Relaxed structures from a DFT study of hfac adsorbed on Cu(111)

They can include metastable forms and reference structures, such as a clean host or a free molecule. Learned potentials proposed many of the starting structures, and made any amorphous part.

A slab (C5Cu100F6HO2), relaxed in rev-vdW-DF2 with the first 50 atoms held:
114
Lattice="12.7551 0 0 -6.3776 11.0463 0 0 0 25" pbc="T T F"
Cu 1.275 0.736 6
Cu 3.826 0.736 6
Cu 6.378 0.736 6
Cu 8.929 0.736 6
Cu 11.48 0.736 6
Cu 0 2.946 6
Cu 2.551 2.946 6
Cu 5.102 2.946 6
Cu 7.653 2.946 6
Cu 10.204 2.946 6
Cu -1.276 5.155 6
Cu 1.275 5.155 6
Cu 3.826 5.155 6
Cu 6.378 5.155 6
Cu 8.929 5.155 6
Cu -2.551 7.364 6
Cu 0 7.364 6
Cu 2.551 7.364 6
Cu 5.102 7.364 6
Cu 7.653 7.364 6
Cu -3.827 9.573 6
Cu -1.276 9.573 6
Cu 1.275 9.573 6
Cu 3.826 9.573 6
Cu 6.378 9.573 6
Cu 0 0 8.083
Cu 2.551 0 8.083
Cu 5.102 0 8.083
Cu 7.653 0 8.083
Cu 10.204 0 8.083
Cu -1.276 2.209 8.083
Cu 1.276 2.209 8.083
Cu 3.826 2.209 8.083
Cu 6.378 2.209 8.083
Cu 8.929 2.209 8.083
Cu -2.551 4.418 8.083
Cu 0 4.418 8.083
Cu 2.551 4.418 8.083
Cu 5.102 4.418 8.083
Cu 7.653 4.418 8.083
Cu -3.827 6.628 8.083
Cu -1.276 6.628 8.083
Cu 1.275 6.628 8.083
Cu 3.826 6.628 8.083
Cu 6.378 6.628 8.083
Cu -5.102 8.837 8.083
Cu -2.551 8.837 8.083
Cu 0 8.837 8.083
Cu 2.551 8.837 8.083
Cu 5.102 8.837 8.083
Cu 7.655 1.477 10.142
Cu 10.2 1.479 10.147
Cu -1.282 3.685 10.145
Cu 8.926 3.686 10.147
Cu -2.556 5.893 10.147
Cu -0.008 5.892 10.148
Cu 2.544 5.894 10.145
Cu 5.103 5.893 10.145
Cu 7.655 5.889 10.14
Cu -1.279 8.097 10.143
Cu 6.377 8.098 10.144
Cu -0.002 10.308 10.142
Cu 5.095 10.314 10.144
Cu 0.005 1.471 10.163
Cu 2.552 1.47 10.175
Cu 5.097 1.478 10.163
Cu 1.274 3.681 10.156
Cu 3.826 3.676 10.161
Cu 6.37 3.68 10.161
Cu -3.829 8.111 10.164
Cu 1.271 8.101 10.152
Cu 3.823 8.101 10.15
Cu -5.099 10.313 10.168
Cu -2.56 10.317 10.174
Cu 2.547 10.312 10.152
Cu 3.88 0.694 12.208
Cu 6.418 0.721 12.19
Cu 8.931 0.739 12.215
Cu 11.452 0.739 12.211
Cu 1.214 0.768 12.224
Cu 7.666 2.947 12.213
Cu -0.035 2.966 12.219
Cu 2.496 2.998 12.206
Cu 5.151 2.991 12.229
Cu 10.195 2.952 12.214
Cu -1.287 5.158 12.214
Cu 1.259 5.176 12.214
Cu 3.82 5.191 12.191
Cu 6.382 5.172 12.209
Cu 8.924 5.156 12.212
Cu -2.547 7.348 12.214
Cu 7.637 7.346 12.203
Cu -0.003 7.36 12.215
Cu 2.542 7.372 12.215
Cu 5.09 7.364 12.214
Cu -3.832 9.508 12.244
Cu -1.247 9.547 12.201
Cu 1.279 9.569 12.218
Cu 3.81 9.574 12.216
Cu 6.327 9.55 12.181
O 3.805 2.124 13.833
O -4.198 10.842 13.913
C 3.718 1.991 15.108
C -3.947 10.939 15.161
F 5.751 3.115 15.591
F 3.92 4.309 15.566
F -3.694 8.633 15.647
F 7.04 9.46 15.744
C 3.093 0.95 15.796
C 4.431 3.099 15.897
C -4.413 9.73 15.992
H 3.164 0.937 16.88
F 4.317 2.953 17.233
F -4.271 9.918 17.321

A slab (C5Cu100F6HO2), relaxed in rev-vdW-DF2 with the first 50 atoms held:
114
Lattice="12.7551 0 0 -6.3776 11.0463 0 0 0 25" pbc="T T F"
Cu 1.275 0.736 6
Cu 3.826 0.736 6
Cu 6.378 0.736 6
Cu 8.929 0.736 6
Cu 11.48 0.736 6
Cu 0 2.946 6
Cu 2.551 2.946 6
Cu 5.102 2.946 6
Cu 7.653 2.946 6
Cu 10.204 2.946 6
Cu -1.276 5.155 6
Cu 1.275 5.155 6
Cu 3.826 5.155 6
Cu 6.378 5.155 6
Cu 8.929 5.155 6
Cu -2.551 7.364 6
Cu 0 7.364 6
Cu 2.551 7.364 6
Cu 5.102 7.364 6
Cu 7.653 7.364 6
Cu -3.827 9.573 6
Cu -1.276 9.573 6
Cu 1.275 9.573 6
Cu 3.826 9.573 6
Cu 6.378 9.573 6
Cu 0 0 8.083
Cu 2.551 0 8.083
Cu 5.102 0 8.083
Cu 7.653 0 8.083
Cu 10.204 0 8.083
Cu -1.276 2.209 8.083
Cu 1.276 2.209 8.083
Cu 3.826 2.209 8.083
Cu 6.378 2.209 8.083
Cu 8.929 2.209 8.083
Cu -2.551 4.418 8.083
Cu 0 4.418 8.083
Cu 2.551 4.418 8.083
Cu 5.102 4.418 8.083
Cu 7.653 4.418 8.083
Cu -3.827 6.628 8.083
Cu -1.276 6.628 8.083
Cu 1.275 6.628 8.083
Cu 3.826 6.628 8.083
Cu 6.378 6.628 8.083
Cu -5.102 8.837 8.083
Cu -2.551 8.837 8.083
Cu 0 8.837 8.083
Cu 2.551 8.837 8.083
Cu 5.102 8.837 8.083
Cu 5.106 1.478 10.134
Cu 7.652 1.477 10.147
Cu 10.198 1.48 10.142
Cu 3.832 3.686 10.133
Cu 6.38 3.686 10.146
Cu 8.926 3.688 10.145
Cu -2.555 5.893 10.146
Cu 2.551 5.891 10.146
Cu 5.104 5.891 10.145
Cu 7.655 5.892 10.145
Cu 3.823 8.099 10.147
Cu 6.379 8.095 10.141
Cu -0.004 10.313 10.148
Cu 2.546 10.31 10.148
Cu 5.098 10.31 10.137
Cu 0.008 1.472 10.194
Cu 2.535 1.466 10.163
Cu -1.264 3.672 10.176
Cu 1.261 3.679 10.166
Cu -0.004 5.894 10.151
Cu -3.832 8.118 10.175
Cu -1.277 8.1 10.15
Cu 1.273 8.101 10.151
Cu -5.102 10.318 10.188
Cu -2.563 10.305 10.165
Cu 6.383 0.742 12.21
Cu 8.907 0.738 12.215
Cu 11.414 0.703 12.174
Cu 3.872 0.764 12.169
Cu 10.176 2.948 12.202
Cu 2.591 2.978 12.168
Cu 5.113 2.959 12.21
Cu 7.646 2.952 12.214
Cu -1.289 5.172 12.212
Cu 1.279 5.179 12.204
Cu 3.83 5.165 12.206
Cu 6.375 5.155 12.212
Cu 8.921 5.157 12.212
Cu 7.637 7.349 12.205
Cu -2.549 7.355 12.216
Cu -0.003 7.369 12.217
Cu 2.544 7.366 12.212
Cu 5.088 7.351 12.211
Cu 6.314 9.536 12.172
Cu -1.263 9.572 12.208
Cu 1.268 9.573 12.214
Cu 3.796 9.56 12.215
Cu 1.276 0.748 12.264
Cu -0.015 2.993 12.286
Cu -3.805 9.539 12.278
O -4.529 10.621 14.019
O 0.35 1.973 14.085
C 0.925 2.092 15.21
C -4.216 11.008 15.193
F 1.517 4.386 15.387
F -1.986 10.226 15.422
C 1.759 1.145 15.821
F -0.57 3.864 15.773
F -3.592 8.784 15.773
C 0.699 3.441 15.928
C -3.238 10.076 15.934
H 2.132 1.351 16.821
F 0.964 3.381 17.25
F -3.171 10.33 17.257

A slab (C5Cu100F6HO2), relaxed in rev-vdW-DF2 with the first 50 atoms held:
114
Lattice="12.7551 0 0 -6.3776 11.0463 0 0 0 25" pbc="T T F"
Cu 1.275 0.736 6
Cu 3.826 0.736 6
Cu 6.378 0.736 6
Cu 8.929 0.736 6
Cu 11.48 0.736 6
Cu 0 2.946 6
Cu 2.551 2.946 6
Cu 5.102 2.946 6
Cu 7.653 2.946 6
Cu 10.204 2.946 6
Cu -1.276 5.155 6
Cu 1.275 5.155 6
Cu 3.826 5.155 6
Cu 6.378 5.155 6
Cu 8.929 5.155 6
Cu -2.551 7.364 6
Cu 0 7.364 6
Cu 2.551 7.364 6
Cu 5.102 7.364 6
Cu 7.653 7.364 6
Cu -3.827 9.573 6
Cu -1.276 9.573 6
Cu 1.275 9.573 6
Cu 3.826 9.573 6
Cu 6.378 9.573 6
Cu 0 0 8.083
Cu 2.551 0 8.083
Cu 5.102 0 8.083
Cu 7.653 0 8.083
Cu 10.204 0 8.083
Cu -1.276 2.209 8.083
Cu 1.276 2.209 8.083
Cu 3.826 2.209 8.083
Cu 6.378 2.209 8.083
Cu 8.929 2.209 8.083
Cu -2.551 4.418 8.083
Cu 0 4.418 8.083
Cu 2.551 4.418 8.083
Cu 5.102 4.418 8.083
Cu 7.653 4.418 8.083
Cu -3.827 6.628 8.083
Cu -1.276 6.628 8.083
Cu 1.275 6.628 8.083
Cu 3.826 6.628 8.083
Cu 6.378 6.628 8.083
Cu -5.102 8.837 8.083
Cu -2.551 8.837 8.083
Cu 0 8.837 8.083
Cu 2.551 8.837 8.083
Cu 5.102 8.837 8.083
Cu 7.652 1.477 10.145
Cu 10.197 1.48 10.144
Cu -1.281 3.685 10.144
Cu 6.381 3.685 10.14
Cu 8.928 3.685 10.148
Cu -2.554 5.894 10.148
Cu -0.007 5.892 10.148
Cu 2.545 5.895 10.147
Cu 5.103 5.892 10.143
Cu 7.656 5.89 10.14
Cu -1.278 8.101 10.146
Cu 3.822 8.101 10.15
Cu 6.377 8.098 10.145
Cu -0.003 10.31 10.145
Cu 5.094 10.314 10.146
Cu 0.005 1.47 10.165
Cu 2.546 1.471 10.184
Cu 5.092 1.474 10.158
Cu 1.279 3.678 10.165
Cu 3.821 3.677 10.156
Cu -3.829 8.112 10.162
Cu 1.27 8.102 10.153
Cu -5.102 10.312 10.167
Cu -2.562 10.321 10.178
Cu 2.545 10.313 10.151
Cu 3.874 0.71 12.228
Cu 6.401 0.732 12.203
Cu 8.921 0.74 12.214
Cu 11.44 0.741 12.205
Cu 1.208 0.759 12.228
Cu 7.662 2.95 12.214
Cu -0.035 2.965 12.215
Cu 2.52 3.002 12.229
Cu 5.152 2.984 12.181
Cu 10.193 2.952 12.215
Cu -1.286 5.159 12.214
Cu 1.259 5.176 12.214
Cu 3.826 5.183 12.194
Cu 6.38 5.165 12.209
Cu 8.925 5.156 12.213
Cu 7.639 7.342 12.198
Cu -2.547 7.351 12.214
Cu -0.005 7.364 12.215
Cu 2.541 7.37 12.214
Cu 5.087 7.357 12.213
Cu -3.819 9.52 12.237
Cu 6.313 9.538 12.179
Cu -1.255 9.557 12.213
Cu 1.272 9.572 12.217
Cu 3.802 9.573 12.217
O 3.364 1.961 13.903
O -4.609 10.635 13.922
C 3.135 1.875 15.159
C -4.392 10.748 15.177
F 2.847 4.191 15.578
F -4.118 8.438 15.635
F 4.88 3.396 15.699
F 6.61 9.248 15.746
C 2.557 0.796 15.832
C 3.582 3.114 15.954
C -4.845 9.526 15.994
H 2.551 0.808 16.919
F 3.443 2.964 17.288
F -4.702 9.698 17.325

A slab (C5Cu100F6HO2), relaxed in rev-vdW-DF2 with the first 50 atoms held:
114
Lattice="12.7551 0 0 -6.3776 11.0463 0 0 0 25" pbc="T T F"
Cu 1.275 0.736 6
Cu 3.826 0.736 6
Cu 6.378 0.736 6
Cu 8.929 0.736 6
Cu 11.48 0.736 6
Cu 0 2.946 6
Cu 2.551 2.946 6
Cu 5.102 2.946 6
Cu 7.653 2.946 6
Cu 10.204 2.946 6
Cu -1.276 5.155 6
Cu 1.275 5.155 6
Cu 3.826 5.155 6
Cu 6.378 5.155 6
Cu 8.929 5.155 6
Cu -2.551 7.364 6
Cu 0 7.364 6
Cu 2.551 7.364 6
Cu 5.102 7.364 6
Cu 7.653 7.364 6
Cu -3.827 9.573 6
Cu -1.276 9.573 6
Cu 1.275 9.573 6
Cu 3.826 9.573 6
Cu 6.378 9.573 6
Cu 0 0 8.083
Cu 2.551 0 8.083
Cu 5.102 0 8.083
Cu 7.653 0 8.083
Cu 10.204 0 8.083
Cu -1.276 2.209 8.083
Cu 1.276 2.209 8.083
Cu 3.826 2.209 8.083
Cu 6.378 2.209 8.083
Cu 8.929 2.209 8.083
Cu -2.551 4.418 8.083
Cu 0 4.418 8.083
Cu 2.551 4.418 8.083
Cu 5.102 4.418 8.083
Cu 7.653 4.418 8.083
Cu -3.827 6.628 8.083
Cu -1.276 6.628 8.083
Cu 1.275 6.628 8.083
Cu 3.826 6.628 8.083
Cu 6.378 6.628 8.083
Cu -5.102 8.837 8.083
Cu -2.551 8.837 8.083
Cu 0 8.837 8.083
Cu 2.551 8.837 8.083
Cu 5.102 8.837 8.083
Cu 0 1.477 10.147
Cu 2.552 1.471 10.145
Cu 5.1 1.468 10.146
Cu 7.649 1.472 10.147
Cu 10.201 1.477 10.148
Cu 1.276 3.683 10.146
Cu 3.826 3.676 10.133
Cu 6.375 3.676 10.134
Cu 8.924 3.684 10.148
Cu -1.279 8.103 10.146
Cu -5.097 10.312 10.141
Cu -2.551 10.308 10.145
Cu -0.006 10.309 10.145
Cu 2.542 10.311 10.143
Cu 5.1 10.314 10.137
Cu -1.278 3.684 10.151
Cu -2.551 5.893 10.15
Cu -0.004 5.893 10.151
Cu 2.546 5.906 10.167
Cu 5.1 5.909 10.162
Cu 7.651 5.904 10.165
Cu -3.844 8.096 10.175
Cu 1.29 8.095 10.176
Cu 3.831 8.094 10.194
Cu 6.37 8.097 10.187
Cu 3.825 0.738 12.212
Cu 6.369 0.739 12.214
Cu 1.28 0.755 12.211
Cu 8.917 0.754 12.215
Cu 11.476 0.77 12.215
Cu 2.544 2.938 12.206
Cu 5.096 2.929 12.21
Cu 7.651 2.938 12.211
Cu -0.005 2.951 12.212
Cu 10.2 2.953 12.214
Cu 1.256 5.139 12.203
Cu 3.819 5.105 12.169
Cu 6.376 5.101 12.169
Cu 8.935 5.145 12.209
Cu -1.282 5.156 12.217
Cu -2.544 7.367 12.217
Cu -0.022 7.367 12.212
Cu -3.822 9.595 12.206
Cu -1.282 9.579 12.212
Cu 1.258 9.597 12.201
Cu 3.823 9.646 12.174
Cu 6.378 9.647 12.173
Cu 2.504 7.353 12.288
Cu 5.091 7.358 12.262
Cu 7.692 7.363 12.276
O 6.363 7.444 14.016
O 3.533 7.559 14.098
C 3.72 6.986 15.214
C 6.184 6.982 15.192
F 2.032 5.322 15.37
F 7.984 5.451 15.421
C 4.96 6.735 15.82
F 1.439 7.383 15.79
F -4.337 7.565 15.774
C 2.442 6.494 15.928
C 7.482 6.607 15.933
H 4.971 6.304 16.818
F 2.63 6.274 17.246
F 7.295 6.42 17.256

A slab (C5Cu100F6HO2), relaxed in rev-vdW-DF2 with the first 50 atoms held:
114
Lattice="12.7551 0 0 -6.3776 11.0463 0 0 0 25" pbc="T T F"
Cu 1.275 0.736 6
Cu 3.826 0.736 6
Cu 6.378 0.736 6
Cu 8.929 0.736 6
Cu 11.48 0.736 6
Cu 0 2.946 6
Cu 2.551 2.946 6
Cu 5.102 2.946 6
Cu 7.653 2.946 6
Cu 10.204 2.946 6
Cu -1.276 5.155 6
Cu 1.275 5.155 6
Cu 3.826 5.155 6
Cu 6.378 5.155 6
Cu 8.929 5.155 6
Cu -2.551 7.364 6
Cu 0 7.364 6
Cu 2.551 7.364 6
Cu 5.102 7.364 6
Cu 7.653 7.364 6
Cu -3.827 9.573 6
Cu -1.276 9.573 6
Cu 1.275 9.573 6
Cu 3.826 9.573 6
Cu 6.378 9.573 6
Cu 0 0 8.083
Cu 2.551 0 8.083
Cu 5.102 0 8.083
Cu 7.653 0 8.083
Cu 10.204 0 8.083
Cu -1.276 2.209 8.083
Cu 1.276 2.209 8.083
Cu 3.826 2.209 8.083
Cu 6.378 2.209 8.083
Cu 8.929 2.209 8.083
Cu -2.551 4.418 8.083
Cu 0 4.418 8.083
Cu 2.551 4.418 8.083
Cu 5.102 4.418 8.083
Cu 7.653 4.418 8.083
Cu -3.827 6.628 8.083
Cu -1.276 6.628 8.083
Cu 1.275 6.628 8.083
Cu 3.826 6.628 8.083
Cu 6.378 6.628 8.083
Cu -5.102 8.837 8.083
Cu -2.551 8.837 8.083
Cu 0 8.837 8.083
Cu 2.551 8.837 8.083
Cu 5.102 8.837 8.083
Cu -0.003 1.474 10.143
Cu 2.551 1.473 10.149
Cu 5.1 1.474 10.15
Cu 7.652 1.473 10.148
Cu 1.273 3.684 10.143
Cu 3.825 3.685 10.148
Cu 6.373 3.687 10.143
Cu 2.55 5.895 10.143
Cu 5.098 5.895 10.149
Cu 7.648 5.894 10.139
Cu -3.833 8.101 10.144
Cu -1.276 8.101 10.148
Cu 1.276 8.099 10.145
Cu 3.826 8.101 10.146
Cu 6.373 8.102 10.149
Cu -5.105 10.31 10.148
Cu 0 10.31 10.147
Cu 2.553 10.31 10.145
Cu 5.098 10.308 10.143
Cu 10.205 1.49 10.174
Cu -1.289 3.689 10.203
Cu 8.941 3.674 10.172
Cu -2.537 5.884 10.173
Cu -0.015 5.881 10.175
Cu -2.553 10.311 10.15
Cu 1.284 0.729 12.214
Cu 3.825 0.737 12.214
Cu 6.367 0.734 12.21
Cu 8.909 0.712 12.194
Cu 11.498 0.71 12.187
Cu 0.039 2.922 12.186
Cu 2.561 2.942 12.214
Cu 5.091 2.948 12.21
Cu 7.616 2.947 12.188
Cu 1.306 5.152 12.188
Cu 3.83 5.159 12.214
Cu 6.363 5.162 12.211
Cu 8.885 5.18 12.182
Cu -2.57 7.395 12.189
Cu 0.011 7.392 12.194
Cu 2.553 7.367 12.209
Cu 5.096 7.367 12.215
Cu 7.639 7.373 12.211
Cu -3.834 9.581 12.211
Cu -1.279 9.583 12.21
Cu 1.273 9.574 12.213
Cu 3.824 9.569 12.209
Cu 6.376 9.568 12.214
Cu 10.188 2.947 12.298
Cu -1.285 5.169 12.3
O 10.151 2.692 14.275
O -1.101 5.265 14.282
F 7.388 2.544 15.301
C 9.65 3.269 15.284
C -1.854 5.416 15.288
F -2.318 7.746 15.298
C 9.938 4.538 15.803
F 8.887 1.132 16.037
C 8.559 2.437 16
C -1.669 6.774 16.007
F -0.369 7.119 16.066
H 9.412 4.843 16.704
F 8.311 2.844 17.262
F -2.166 6.793 17.261
